Relaxed point defects in TmRh2P2 (I4/mmm)

Each is one defect in a periodic cell, named by the atoms that it adds and removes. Nearby atoms may have rearranged, and its site needn't be the most stable one. Unless it was free, the lattice is the bulk crystal's, which may come from another functional.

One interstitial H atom (HP16Rh16Tm8), relaxed in r2SCAN with the lattice free:
41
Lattice="-7.9399 0 0 0 -7.9979 0 0 0 9.5979" pbc="T T T"
H -1.983 -0.023 0.669
P -5.953 -6.016 1.063
P -1.983 -5.891 1.075
P -1.983 -2.153 1.075
P -5.952 -2.029 1.063
Rh -3.963 -6.024 2.332
Rh -0.002 -6.024 2.332
Rh -3.963 -2.021 2.332
Rh -0.002 -2.021 2.332
Rh -1.983 -0.023 2.331
Rh -5.952 -4.022 2.437
Rh -5.952 -0.023 2.418
Rh -1.983 -4.022 2.491
P -7.926 -4.022 3.719
P -3.979 -4.022 3.719
P -3.961 -0.023 3.69
P -0.005 -0.023 3.69
Tm -5.953 -6.024 4.781
Tm -1.983 -6.049 4.781
Tm -5.952 -2.021 4.781
Tm -1.983 -1.996 4.781
P -3.96 -4.022 5.87
P -0.005 -4.022 5.87
P -3.958 -0.023 5.855
P -0.007 -0.023 5.855
Rh -5.953 -4.022 7.126
Rh -5.952 -0.023 7.105
Rh -7.939 -6.03 7.218
Rh -3.966 -6.03 7.218
Rh -1.983 -4.022 7.162
Rh -7.939 -2.015 7.218
Rh -3.966 -2.015 7.218
Rh -1.983 -0.023 7.171
P -5.953 -6.019 8.491
P -1.983 -6.008 8.505
P -5.953 -2.026 8.491
P -1.983 -2.036 8.505
Tm -7.907 -4.022 9.574
Tm -3.998 -4.022 9.574
Tm -7.871 -0.023 9.555
Tm -4.034 -0.023 9.555
